Relaxed structures from a DFT study of an adlayer of CHC on Si-terminated NiSi2(111)

They can include metastable forms and reference structures, such as a clean host or a free molecule. Learned potentials proposed many of the starting structures, and made any amorphous part.

A slab (C22H11Ni36Si72), relaxed in rev-vdW-DF2 with the first 54 atoms held:
141
Lattice="11.5344 0 0 -5.7672 9.9891 0 0 0 30" pbc="T T F"
Si 0 2.22 6
Si 3.845 2.22 6
Si 7.69 2.22 6
Si -1.922 5.55 6
Si 1.922 5.55 6
Si 5.767 5.55 6
Si -3.845 8.879 6
Si 0 8.879 6
Si 3.845 8.879 6
Ni 1.922 1.11 6.785
Ni 5.767 1.11 6.785
Ni 9.612 1.11 6.785
Ni 0 4.44 6.785
Ni 3.845 4.44 6.785
Ni 7.69 4.44 6.785
Ni -1.922 7.769 6.785
Ni 1.922 7.769 6.785
Ni 5.767 7.769 6.785
Si 0 0 7.57
Si 3.845 0 7.57
Si 7.69 0 7.57
Si -1.922 3.33 7.57
Si 1.922 3.33 7.57
Si 5.767 3.33 7.57
Si -3.845 6.659 7.57
Si 0 6.659 7.57
Si 3.845 6.659 7.57
Si 1.922 1.11 9.139
Si 5.767 1.11 9.139
Si 9.612 1.11 9.139
Si 0 4.44 9.139
Si 3.845 4.44 9.139
Si 7.69 4.44 9.139
Si -1.922 7.769 9.139
Si 1.922 7.769 9.139
Si 5.767 7.769 9.139
Ni 0 0 9.924
Ni 3.845 0 9.924
Ni 7.69 0 9.924
Ni -1.922 3.33 9.924
Ni 1.922 3.33 9.924
Ni 5.767 3.33 9.924
Ni -3.845 6.659 9.924
Ni 0 6.659 9.924
Ni 3.845 6.659 9.924
Si 0 2.22 10.709
Si 3.845 2.22 10.709
Si 7.69 2.22 10.709
Si -1.922 5.55 10.709
Si 1.922 5.55 10.709
Si 5.767 5.55 10.709
Si -3.845 8.879 10.709
Si 0 8.879 10.709
Si 3.845 8.879 10.709
Si 7.71 0.011 12.303
Si -1.87 3.321 12.302
Si 1.952 3.314 12.28
Si 5.811 3.342 12.281
Si -3.817 6.632 12.271
Si 0.024 6.636 12.273
Si 3.847 6.657 12.29
Si -5.746 9.987 12.318
Si -1.884 9.966 12.272
Ni 3.905 2.206 12.992
Ni 1.94 5.519 13.047
Ni 5.782 5.571 13.045
Ni -3.803 8.834 13.014
Ni 0.023 8.844 13.021
Ni 3.845 8.862 13.05
Ni 0.057 2.227 13.117
Ni 7.726 2.256 13.052
Ni -1.897 5.538 13.057
Si 1.998 1.079 13.807
Si 5.802 1.083 13.808
Si 9.621 1.111 13.87
Si 0.02 4.44 13.934
Si 3.864 4.418 13.855
Si 7.708 4.455 13.925
Si 1.93 7.732 13.894
Si -1.874 7.762 13.93
Si 5.77 7.799 13.883
Si 3.903 2.253 15.382
Si -1.938 5.59 15.419
Si 1.936 5.559 15.44
Si 5.713 5.581 15.397
Si -3.805 8.813 15.384
Si 0.079 8.87 15.447
Si 7.723 2.228 15.519
Si 3.804 8.903 15.459
Si 0.043 2.291 15.571
Ni 2.112 0.96 16.017
Ni 5.83 1.118 16.03
Ni 9.67 1.129 16.148
Ni 3.837 4.456 16.166
Ni 7.638 4.546 16.221
Ni -0.066 4.567 16.197
Ni 1.966 7.712 16.187
Ni -1.873 7.758 16.248
Ni 5.77 7.842 16.183
Si 4.011 0.019 16.871
Si 9.578 3.37 16.938
Si 3.902 6.683 16.974
C 1.277 2.331 17.107
C 0.814 6.13 17.195
Si 7.484 6.835 17.197
Si 5.533 9.895 17.299
C 6.27 2.109 17.622
Si 5.489 3.789 17.575
Si 2.338 3.739 17.709
C 1.631 8.931 17.684
C 1.069 1.143 17.817
Si 8.366 0.506 17.961
C 1.031 5.024 18.013
C 7.055 5.148 17.958
Si -0.379 7.287 18.014
C -2.465 7.125 18.065
C 7.188 1.798 18.571
C 0.664 8.665 18.59
C 3.847 0.089 18.689
H 1.578 0.99 18.776
C -1.75 3.321 18.756
C 3.717 6.641 18.79
H 0.454 4.919 18.944
C 6.181 4.851 18.919
C -1.718 6.642 19.062
C 3.943 9.942 19.089
C 5.048 9.329 19.17
C 2.958 3.318 19.396
H 7.329 2.422 19.464
H 0.462 9.297 19.46
H 5.866 5.398 19.807
H 5.692 8.722 19.796
C 3.66 0.042 19.893
C -1.46 3.222 19.938
H -2.032 6.129 19.972
C 3.417 6.604 19.972
C 3.366 3.175 20.535
H 3.511 0.02 20.953
H -1.21 3.121 20.975
H 3.149 6.567 21.008
H 3.757 3.029 21.522

A slab (C22H11Ni36Si72), relaxed in rev-vdW-DF2 with the first 54 atoms held:
141
Lattice="11.5344 0 0 -5.7672 9.9891 0 0 0 30" pbc="T T F"
Si 0 2.22 6
Si 3.845 2.22 6
Si 7.69 2.22 6
Si -1.922 5.55 6
Si 1.922 5.55 6
Si 5.767 5.55 6
Si -3.845 8.879 6
Si 0 8.879 6
Si 3.845 8.879 6
Ni 1.922 1.11 6.785
Ni 5.767 1.11 6.785
Ni 9.612 1.11 6.785
Ni 0 4.44 6.785
Ni 3.845 4.44 6.785
Ni 7.69 4.44 6.785
Ni -1.922 7.769 6.785
Ni 1.922 7.769 6.785
Ni 5.767 7.769 6.785
Si 0 0 7.57
Si 3.845 0 7.57
Si 7.69 0 7.57
Si -1.922 3.33 7.57
Si 1.922 3.33 7.57
Si 5.767 3.33 7.57
Si -3.845 6.659 7.57
Si 0 6.659 7.57
Si 3.845 6.659 7.57
Si 1.922 1.11 9.139
Si 5.767 1.11 9.139
Si 9.612 1.11 9.139
Si 0 4.44 9.139
Si 3.845 4.44 9.139
Si 7.69 4.44 9.139
Si -1.922 7.769 9.139
Si 1.922 7.769 9.139
Si 5.767 7.769 9.139
Ni 0 0 9.924
Ni 3.845 0 9.924
Ni 7.69 0 9.924
Ni -1.922 3.33 9.924
Ni 1.922 3.33 9.924
Ni 5.767 3.33 9.924
Ni -3.845 6.659 9.924
Ni 0 6.659 9.924
Ni 3.845 6.659 9.924
Si 0 2.22 10.709
Si 3.845 2.22 10.709
Si 7.69 2.22 10.709
Si -1.922 5.55 10.709
Si 1.922 5.55 10.709
Si 5.767 5.55 10.709
Si -3.845 8.879 10.709
Si 0 8.879 10.709
Si 3.845 8.879 10.709
Si -1.877 3.3 12.293
Si 1.963 3.331 12.302
Si 5.793 3.326 12.278
Si 0.031 6.649 12.278
Si 7.709 6.619 12.269
Si 3.844 6.651 12.291
Si -5.756 9.975 12.303
Si -1.899 9.965 12.281
Si 1.93 9.987 12.281
Ni 3.909 2.185 13.03
Ni 7.706 2.224 13.02
Ni -1.886 5.519 13.023
Ni 5.776 5.554 13.026
Ni -3.833 8.822 13.01
Ni 0.019 8.868 13.039
Ni 0.065 2.21 13.078
Ni 1.929 5.559 13.12
Ni 3.827 8.855 13.058
Si 1.997 1.06 13.812
Si 9.613 1.107 13.842
Si 7.712 4.431 13.79
Si -1.905 7.747 13.845
Si 5.809 1.095 13.905
Si 0.013 4.406 13.908
Si 3.865 4.396 13.859
Si 5.751 7.785 13.872
Si 1.922 7.764 13.96
Si -1.922 5.55 15.4
Si 5.709 5.558 15.374
Si -3.836 8.772 15.395
Si 0.032 8.861 15.397
Si 0.069 2.204 15.508
Si 3.957 2.215 15.472
Si 7.675 2.261 15.455
Si 1.953 5.577 15.513
Si 3.809 8.914 15.471
Ni 2.079 0.929 16.02
Ni 7.643 4.525 16.028
Ni 9.655 1.173 16.104
Ni -1.868 7.761 16.135
Ni 5.876 1 16.189
Ni -0.07 4.411 16.171
Ni 3.854 4.453 16.162
Ni 5.748 7.791 16.169
Ni 1.942 7.808 16.278
Si 9.52 3.377 16.897
Si 7.534 6.627 16.931
Si -1.847 9.968 16.894
Si 3.886 6.674 16.997
C 1.274 2.331 17.094
C 0.762 5.923 17.113
C 1.208 9.534 17.227
Si 5.528 9.893 17.232
Si 5.727 3.977 17.419
C 6.256 2.229 17.693
Si 2.398 3.685 17.717
Si -0.385 7.22 17.73
C 1.036 1.145 17.817
Si 8.29 0.689 17.877
C -2.521 6.943 17.926
C 1.062 4.937 18.044
C 0.907 8.49 18.085
C 7.181 1.931 18.643
C -1.764 3.382 18.713
C -1.853 9.93 18.717
H 1.546 0.986 18.778
C 3.562 6.597 18.796
C 6.161 4.947 18.93
C -1.665 6.661 18.911
C 3.762 9.824 18.928
H 0.505 4.896 18.991
H 1.502 8.352 19.001
C 4.887 9.242 19.017
C 3.098 3.201 19.343
H 7.395 2.594 19.487
H 5.479 8.602 19.663
C -1.46 3.289 19.893
C 6.607 5.464 19.943
H -1.867 6.151 19.855
C -1.838 9.802 19.93
C 3.235 6.492 19.967
C 3.64 3.015 20.417
H 6.981 5.944 20.825
H -1.201 3.192 20.928
H 2.976 6.362 20.998
H -1.819 9.713 20.997
H 4.151 2.837 21.342

A slab (C26H13Ni36Si72), relaxed in rev-vdW-DF2 with the first 54 atoms held:
147
Lattice="11.5344 0 0 -5.7672 9.9891 0 0 0 30" pbc="T T F"
Si 0 2.22 6
Si 3.845 2.22 6
Si 7.69 2.22 6
Si -1.922 5.55 6
Si 1.922 5.55 6
Si 5.767 5.55 6
Si -3.845 8.879 6
Si 0 8.879 6
Si 3.845 8.879 6
Ni 1.922 1.11 6.785
Ni 5.767 1.11 6.785
Ni 9.612 1.11 6.785
Ni 0 4.44 6.785
Ni 3.845 4.44 6.785
Ni 7.69 4.44 6.785
Ni -1.922 7.769 6.785
Ni 1.922 7.769 6.785
Ni 5.767 7.769 6.785
Si 0 0 7.57
Si 3.845 0 7.57
Si 7.69 0 7.57
Si -1.922 3.33 7.57
Si 1.922 3.33 7.57
Si 5.767 3.33 7.57
Si -3.845 6.659 7.57
Si 0 6.659 7.57
Si 3.845 6.659 7.57
Si 1.922 1.11 9.139
Si 5.767 1.11 9.139
Si 9.612 1.11 9.139
Si 0 4.44 9.139
Si 3.845 4.44 9.139
Si 7.69 4.44 9.139
Si -1.922 7.769 9.139
Si 1.922 7.769 9.139
Si 5.767 7.769 9.139
Ni 0 0 9.924
Ni 3.845 0 9.924
Ni 7.69 0 9.924
Ni -1.922 3.33 9.924
Ni 1.922 3.33 9.924
Ni 5.767 3.33 9.924
Ni -3.845 6.659 9.924
Ni 0 6.659 9.924
Ni 3.845 6.659 9.924
Si 0 2.22 10.709
Si 3.845 2.22 10.709
Si 7.69 2.22 10.709
Si -1.922 5.55 10.709
Si 1.922 5.55 10.709
Si 5.767 5.55 10.709
Si -3.845 8.879 10.709
Si 0 8.879 10.709
Si 3.845 8.879 10.709
Si 0.029 0.01 12.318
Si 3.865 0.027 12.272
Si 7.675 0.019 12.284
Si -1.87 3.335 12.303
Si 1.945 3.311 12.315
Si 5.785 3.335 12.29
Si -3.821 6.636 12.284
Si 3.847 6.61 12.298
Si 0.023 6.661 12.281
Ni 3.88 2.225 12.976
Ni 7.726 2.241 13.006
Ni -3.797 8.855 12.976
Ni -0.01 8.893 13.033
Ni 3.834 8.854 13
Ni 0.023 2.215 13.149
Ni 1.923 5.527 13.062
Ni 5.78 5.55 13.052
Ni -1.886 5.552 13.08
Si 9.587 1.061 13.822
Si 1.912 7.798 13.835
Si 5.787 7.773 13.809
Si 2.053 1.1 13.927
Si 5.771 1.193 13.907
Si 7.692 4.443 13.905
Si -1.905 7.772 13.914
Si 3.874 4.359 13.954
Si 0.033 4.459 13.979
Si -3.881 8.84 15.273
Si 7.802 2.302 15.414
Si 2.055 5.637 15.395
Si 3.869 8.748 15.414
Si -0.04 8.948 15.368
Si -0.022 2.299 15.53
Si 5.768 5.525 15.472
Si -1.904 5.612 15.472
Ni 9.66 0.987 16.05
Ni 6.028 1.102 16.111
Ni 1.924 7.777 16.115
Ni 5.815 7.755 16.091
Ni 1.847 0.945 16.207
Ni 3.957 4.391 16.244
Ni 7.768 4.494 16.206
Ni -2.114 7.819 16.229
Ni 0.088 4.652 16.27
Si 3.901 2.037 16.358
Si 2.086 9.931 16.852
C 2.076 4.482 16.968
Si 7.593 6.636 17.034
C -1.174 2.372 17.206
C -0.863 6.238 17.209
Si 1.499 2.802 17.373
Si 5.866 3.943 17.477
Si 0.16 7.742 17.47
Si -5.516 9.819 17.511
C -2.678 9.113 17.625
C 4.922 1.281 17.798
Si 9.265 3.802 17.775
C 5.183 8.212 17.806
C 10.565 1.183 17.935
C 2.92 5.102 17.924
C 6.012 2.143 17.959
C -1.002 5.154 18.063
Si 2.76 6.935 18.12
C -3.743 9.86 18.081
Si -1.053 9.532 18.46
H 6.833 1.92 18.646
C 4.231 7.914 18.693
C 2.069 9.936 18.69
H 3.162 4.551 18.84
C -3.672 6.753 18.841
H 9.996 1.049 18.866
H 2.199 0.504 18.965
H -0.419 5.135 18.994
C 5.641 4.708 19.135
C 1.288 2.765 19.187
C 8.766 3.347 19.494
C 1.566 6.908 19.564
H 4.153 8.448 19.649
C 1.943 9.952 19.905
C -3.319 6.844 20.003
C 5.34 5.058 20.263
C -1.225 9.584 20.295
C 1.196 2.76 20.401
C 0.818 6.745 20.517
C 8.494 3.125 20.659
H -3.034 6.924 21.032
H 1.818 9.938 20.968
H 5.105 5.416 21.244
H 0.13 6.643 21.333
H 1.109 2.758 21.469
C -1.398 9.677 21.497
H 8.212 2.933 21.675
H -1.551 9.769 22.554

A slab (C26H13Ni36Si72), relaxed in rev-vdW-DF2 with the first 54 atoms held:
147
Lattice="11.5344 0 0 -5.7672 9.9891 0 0 0 30" pbc="T T F"
Si 0 2.22 6
Si 3.845 2.22 6
Si 7.69 2.22 6
Si -1.922 5.55 6
Si 1.922 5.55 6
Si 5.767 5.55 6
Si -3.845 8.879 6
Si 0 8.879 6
Si 3.845 8.879 6
Ni 1.922 1.11 6.785
Ni 5.767 1.11 6.785
Ni 9.612 1.11 6.785
Ni 0 4.44 6.785
Ni 3.845 4.44 6.785
Ni 7.69 4.44 6.785
Ni -1.922 7.769 6.785
Ni 1.922 7.769 6.785
Ni 5.767 7.769 6.785
Si 0 0 7.57
Si 3.845 0 7.57
Si 7.69 0 7.57
Si -1.922 3.33 7.57
Si 1.922 3.33 7.57
Si 5.767 3.33 7.57
Si -3.845 6.659 7.57
Si 0 6.659 7.57
Si 3.845 6.659 7.57
Si 1.922 1.11 9.139
Si 5.767 1.11 9.139
Si 9.612 1.11 9.139
Si 0 4.44 9.139
Si 3.845 4.44 9.139
Si 7.69 4.44 9.139
Si -1.922 7.769 9.139
Si 1.922 7.769 9.139
Si 5.767 7.769 9.139
Ni 0 0 9.924
Ni 3.845 0 9.924
Ni 7.69 0 9.924
Ni -1.922 3.33 9.924
Ni 1.922 3.33 9.924
Ni 5.767 3.33 9.924
Ni -3.845 6.659 9.924
Ni 0 6.659 9.924
Ni 3.845 6.659 9.924
Si 0 2.22 10.709
Si 3.845 2.22 10.709
Si 7.69 2.22 10.709
Si -1.922 5.55 10.709
Si 1.922 5.55 10.709
Si 5.767 5.55 10.709
Si -3.845 8.879 10.709
Si 0 8.879 10.709
Si 3.845 8.879 10.709
Si 7.666 0.031 12.268
Si -1.893 3.329 12.254
Si 1.994 3.294 12.286
Si -0.01 6.636 12.262
Si 7.681 6.642 12.296
Si 3.872 6.671 12.32
Si 5.766 9.938 12.26
Si -1.908 9.977 12.269
Si 5.815 3.369 12.358
Ni 0.05 2.171 12.957
Ni 1.923 5.537 13.023
Ni -0.019 8.829 13.007
Ni -3.821 8.871 13.013
Ni 3.795 8.934 13.041
Ni 3.902 2.174 13.109
Ni 7.776 2.253 13.083
Ni -1.936 5.535 13.076
Ni 5.781 5.625 13.222
Si 0.01 4.41 13.711
Si 5.852 1.068 13.814
Si 1.896 7.783 13.848
Si 1.953 1.075 13.904
Si 3.85 4.417 13.889
Si -1.935 7.746 13.911
Si 9.666 1.125 13.953
Si 7.714 4.435 14.035
Si 5.758 7.882 14.044
Si -0.015 2.318 15.208
Si 2.097 5.641 15.352
Si -0.057 8.824 15.402
Si -3.779 8.905 15.357
Si 3.79 8.889 15.396
Si -1.913 5.53 15.506
Si 3.698 2.03 15.613
Si 7.974 2.168 15.561
Si 5.76 5.329 15.585
Ni 0.121 4.652 15.898
Ni 6.105 0.952 16.013
Ni 3.795 4.252 16.147
Ni 1.595 1.001 16.167
Ni -2.017 7.775 16.212
Ni 1.919 7.759 16.157
Ni 9.948 1.019 16.343
Ni 7.812 4.314 16.373
Ni 5.739 8.625 16.416
C 6.052 6.732 16.828
C 1.897 4.401 16.923
Si -0.063 6.735 16.922
Si 2.123 9.928 16.938
C 4.513 1.021 17.076
Si -3.653 6.517 17.283
Si 0.858 2.898 17.373
Si 5.707 3.654 17.427
C 5.46 1.822 17.749
C 2.802 4.978 17.843
C 5.086 7.182 17.779
Si -2.125 9.476 17.8
C -0.906 2.455 17.868
Si 3.201 6.822 17.867
Si 9.107 3.553 17.964
C 2.062 1.75 18.136
C 1.975 0.351 18.171
H 3.054 2.217 18.189
C 10.521 1.163 18.412
Si -5.545 9.762 18.412
C -0.259 5.936 18.56
C 7.743 0.013 18.74
H 5.862 1.464 18.706
H 2.978 4.449 18.79
H 5.472 7.296 18.802
H 9.639 0.936 19.018
C 5.512 4.371 19.101
C -3.541 6.657 19.088
C -1.36 9.168 19.443
C -0.448 5.249 19.557
C 8.593 3.339 19.707
C 2.817 7.085 19.662
C 7.67 0.037 19.955
C 5.773 9.145 20.131
C 5.275 4.763 20.23
C -3.469 6.844 20.288
H -0.605 4.703 20.466
C -0.929 8.929 20.555
C 2.504 6.984 20.835
C 8.29 3.247 20.883
H 7.631 0.059 21.023
H 5.073 5.16 21.203
H -3.401 7.037 21.338
C 5.545 8.902 21.301
H -0.534 8.688 21.521
H 7.979 3.167 21.905
H 2.227 6.922 21.868
H 5.348 8.661 22.326

A slab (C26H13Ni36Si72), relaxed in rev-vdW-DF2 with the first 54 atoms held:
147
Lattice="11.5344 0 0 -5.7672 9.9891 0 0 0 30" pbc="T T F"
Si 0 2.22 6
Si 3.845 2.22 6
Si 7.69 2.22 6
Si -1.922 5.55 6
Si 1.922 5.55 6
Si 5.767 5.55 6
Si -3.845 8.879 6
Si 0 8.879 6
Si 3.845 8.879 6
Ni 1.922 1.11 6.785
Ni 5.767 1.11 6.785
Ni 9.612 1.11 6.785
Ni 0 4.44 6.785
Ni 3.845 4.44 6.785
Ni 7.69 4.44 6.785
Ni -1.922 7.769 6.785
Ni 1.922 7.769 6.785
Ni 5.767 7.769 6.785
Si 0 0 7.57
Si 3.845 0 7.57
Si 7.69 0 7.57
Si -1.922 3.33 7.57
Si 1.922 3.33 7.57
Si 5.767 3.33 7.57
Si -3.845 6.659 7.57
Si 0 6.659 7.57
Si 3.845 6.659 7.57
Si 1.922 1.11 9.139
Si 5.767 1.11 9.139
Si 9.612 1.11 9.139
Si 0 4.44 9.139
Si 3.845 4.44 9.139
Si 7.69 4.44 9.139
Si -1.922 7.769 9.139
Si 1.922 7.769 9.139
Si 5.767 7.769 9.139
Ni 0 0 9.924
Ni 3.845 0 9.924
Ni 7.69 0 9.924
Ni -1.922 3.33 9.924
Ni 1.922 3.33 9.924
Ni 5.767 3.33 9.924
Ni -3.845 6.659 9.924
Ni 0 6.659 9.924
Ni 3.845 6.659 9.924
Si 0 2.22 10.709
Si 3.845 2.22 10.709
Si 7.69 2.22 10.709
Si -1.922 5.55 10.709
Si 1.922 5.55 10.709
Si 5.767 5.55 10.709
Si -3.845 8.879 10.709
Si 0 8.879 10.709
Si 3.845 8.879 10.709
Si 0.004 0.007 12.267
Si 7.718 0.034 12.311
Si -1.885 3.341 12.279
Si 1.966 3.313 12.274
Si 5.803 3.329 12.318
Si 0.013 6.64 12.274
Si 7.671 6.649 12.284
Si 3.831 6.678 12.29
Si -1.927 9.967 12.283
Ni 0.044 2.233 13.012
Ni 1.925 5.518 13.046
Ni -1.908 5.565 13.019
Ni 5.72 5.575 13.04
Ni -3.877 8.856 13.035
Ni 0.005 8.856 12.986
Ni 3.868 2.193 13.053
Ni 7.781 2.267 13.123
Ni 3.87 8.909 13.069
Si 5.821 1.102 13.769
Si 7.667 4.508 13.843
Si -1.932 7.78 13.845
Si 1.931 7.774 13.777
Si 1.963 1.092 13.886
Si -0.012 4.439 13.884
Si 3.851 4.423 13.927
Si 9.679 1.117 13.957
Si 5.75 7.748 13.997
Si 0.062 2.196 15.339
Si 1.882 5.486 15.407
Si -1.943 5.579 15.412
Si 0.003 8.805 15.396
Si -3.92 8.876 15.421
Si 3.984 2.134 15.469
Si 5.622 5.609 15.513
Si 3.856 8.783 15.482
Si 7.888 2.182 15.65
Ni 6.03 0.977 15.96
Ni 1.924 7.665 16.014
Ni 2.043 1.054 16.14
Ni 7.61 4.694 16.057
Ni -1.978 7.76 16.101
Ni 9.858 0.946 16.223
Ni -0.106 4.533 16.174
Ni 3.884 4.307 16.258
Ni 5.687 7.774 16.363
Si -0.061 6.75 16.917
Si 2.034 9.839 16.858
C 4.388 0.823 16.986
C 1.901 4.342 17.044
Si -3.878 6.78 16.992
C 8.256 3.259 17.211
Si 3.51 6.767 17.414
Si 1.111 2.688 17.452
C -0.623 1.939 17.733
C 5.267 1.58 17.772
Si 5.359 3.424 17.835
Si -1.531 3.567 17.774
Si -2.163 9.276 17.767
C 7.185 3.828 17.911
C 2.8 5.047 17.866
C 1.919 0.122 17.99
C 10.557 0.666 18.188
Si 6.033 9.242 18.2
C 2.161 1.478 18.302
H 5.661 1.103 18.68
H 3.131 1.788 18.704
C 0.187 6.691 18.705
C 1.872 9.907 18.669
H 9.687 0.57 18.842
H 7.45 4.403 18.808
C -3.599 6.646 18.776
H 3 4.704 18.887
C 3.748 7.276 19.148
C -1.566 9.234 19.515
C 4.918 3.749 19.611
C -1.535 3.895 19.584
C 7.528 0.013 19.878
C 0.455 6.587 19.888
C -3.371 6.611 19.972
C 6.198 9.017 20.037
C 3.84 7.382 20.357
C -1.402 9.423 20.706
C -1.476 3.858 20.8
C 4.663 3.861 20.797
H 7.432 0.08 20.942
H 0.686 6.513 20.93
H -3.155 6.601 21.02
C -5.124 9.198 21.224
H 3.975 7.54 21.407
H 4.432 3.976 21.837
H -1.239 9.573 21.754
H -1.431 3.845 21.87
H -4.935 9.333 22.269

A slab (C26H13Ni36Si72), relaxed in rev-vdW-DF2 with the first 54 atoms held:
147
Lattice="11.5344 0 0 -5.7672 9.9891 0 0 0 30" pbc="T T F"
Si 0 2.22 6
Si 3.845 2.22 6
Si 7.69 2.22 6
Si -1.922 5.55 6
Si 1.922 5.55 6
Si 5.767 5.55 6
Si -3.845 8.879 6
Si 0 8.879 6
Si 3.845 8.879 6
Ni 1.922 1.11 6.785
Ni 5.767 1.11 6.785
Ni 9.612 1.11 6.785
Ni 0 4.44 6.785
Ni 3.845 4.44 6.785
Ni 7.69 4.44 6.785
Ni -1.922 7.769 6.785
Ni 1.922 7.769 6.785
Ni 5.767 7.769 6.785
Si 0 0 7.57
Si 3.845 0 7.57
Si 7.69 0 7.57
Si -1.922 3.33 7.57
Si 1.922 3.33 7.57
Si 5.767 3.33 7.57
Si -3.845 6.659 7.57
Si 0 6.659 7.57
Si 3.845 6.659 7.57
Si 1.922 1.11 9.139
Si 5.767 1.11 9.139
Si 9.612 1.11 9.139
Si 0 4.44 9.139
Si 3.845 4.44 9.139
Si 7.69 4.44 9.139
Si -1.922 7.769 9.139
Si 1.922 7.769 9.139
Si 5.767 7.769 9.139
Ni 0 0 9.924
Ni 3.845 0 9.924
Ni 7.69 0 9.924
Ni -1.922 3.33 9.924
Ni 1.922 3.33 9.924
Ni 5.767 3.33 9.924
Ni -3.845 6.659 9.924
Ni 0 6.659 9.924
Ni 3.845 6.659 9.924
Si 0 2.22 10.709
Si 3.845 2.22 10.709
Si 7.69 2.22 10.709
Si -1.922 5.55 10.709
Si 1.922 5.55 10.709
Si 5.767 5.55 10.709
Si -3.845 8.879 10.709
Si 0 8.879 10.709
Si 3.845 8.879 10.709
Si 7.682 0.025 12.262
Si -1.896 3.349 12.262
Si 1.989 3.306 12.288
Si 5.805 3.358 12.346
Si 0.004 6.625 12.28
Si 7.683 6.639 12.308
Si 3.871 6.666 12.313
Si -5.76 9.974 12.26
Si -1.895 9.974 12.268
Ni 0.042 2.231 12.978
Ni 1.94 5.532 13.045
Ni 0.01 8.833 13.007
Ni -3.825 8.88 12.996
Ni 3.822 8.931 13.008
Ni 3.901 2.168 13.107
Ni 7.771 2.239 13.06
Ni -1.923 5.546 13.089
Ni 5.766 5.605 13.197
Si 5.862 1.073 13.811
Si 0.013 4.461 13.85
Si 1.926 7.776 13.836
Si 1.935 1.087 13.874
Si 9.666 1.111 13.914
Si 3.831 4.402 13.92
Si -1.921 7.772 13.887
Si 7.7 4.42 13.987
Si 5.773 7.862 14.012
Si -0.049 2.322 15.244
Si 3.803 8.833 15.349
Si -3.761 8.915 15.328
Si 1.937 5.589 15.406
Si -0.006 8.813 15.406
Si 7.981 2.15 15.541
Si -1.989 5.574 15.516
Si 3.675 2.036 15.58
Si 5.706 5.286 15.555
Ni 6.097 0.954 16.01
Ni 1.606 1.003 16.131
Ni -0.064 4.664 16.119
Ni 1.955 7.736 16.133
Ni 3.729 4.25 16.186
Ni -1.994 7.796 16.188
Ni 9.942 0.932 16.256
Ni 7.758 4.287 16.288
Ni 5.758 8.591 16.369
C 6.034 6.701 16.76
Si 2.123 9.907 16.916
C 4.491 1.033 17.047
C 1.866 4.409 17.013
Si -0.05 6.809 16.983
Si -3.678 6.504 17.197
Si 0.877 2.851 17.388
Si 5.731 3.655 17.423
Si -2.008 3.802 17.629
C 5.421 1.841 17.733
C -0.9 2.285 17.724
C 5.12 7.163 17.757
Si -2.134 9.478 17.8
C 2.792 4.989 17.916
Si 3.23 6.833 17.888
C 1.932 0.306 18.115
C 2.055 1.699 18.151
C 10.436 1.036 18.322
H 3.053 2.142 18.255
Si -5.577 9.684 18.403
C 7.653 0.015 18.712
H 5.802 1.486 18.698
C -0.011 6.617 18.774
H 5.546 7.236 18.769
H 9.545 0.876 18.932
H 2.993 4.47 18.864
C -3.519 6.791 18.973
C 5.668 4.343 19.114
C -2.128 4.05 19.443
C -1.514 9.475 19.544
C 3.06 7.187 19.699
C 7.51 0.035 19.922
C 0.016 6.413 19.973
C -3.375 7.096 20.142
C 5.873 9.197 20.174
C 5.603 4.71 20.274
C 9.261 3.873 20.641
C -1.309 9.712 20.721
C 3.079 7.199 20.916
H 7.399 0.025 20.985
H 0.037 6.234 21.027
H -3.232 7.381 21.162
H 5.552 5.082 21.277
C 5.809 9.141 21.388
H 9.119 3.753 21.695
H -1.117 9.906 21.757
H 3.087 7.248 21.986
H 5.754 9.064 22.455
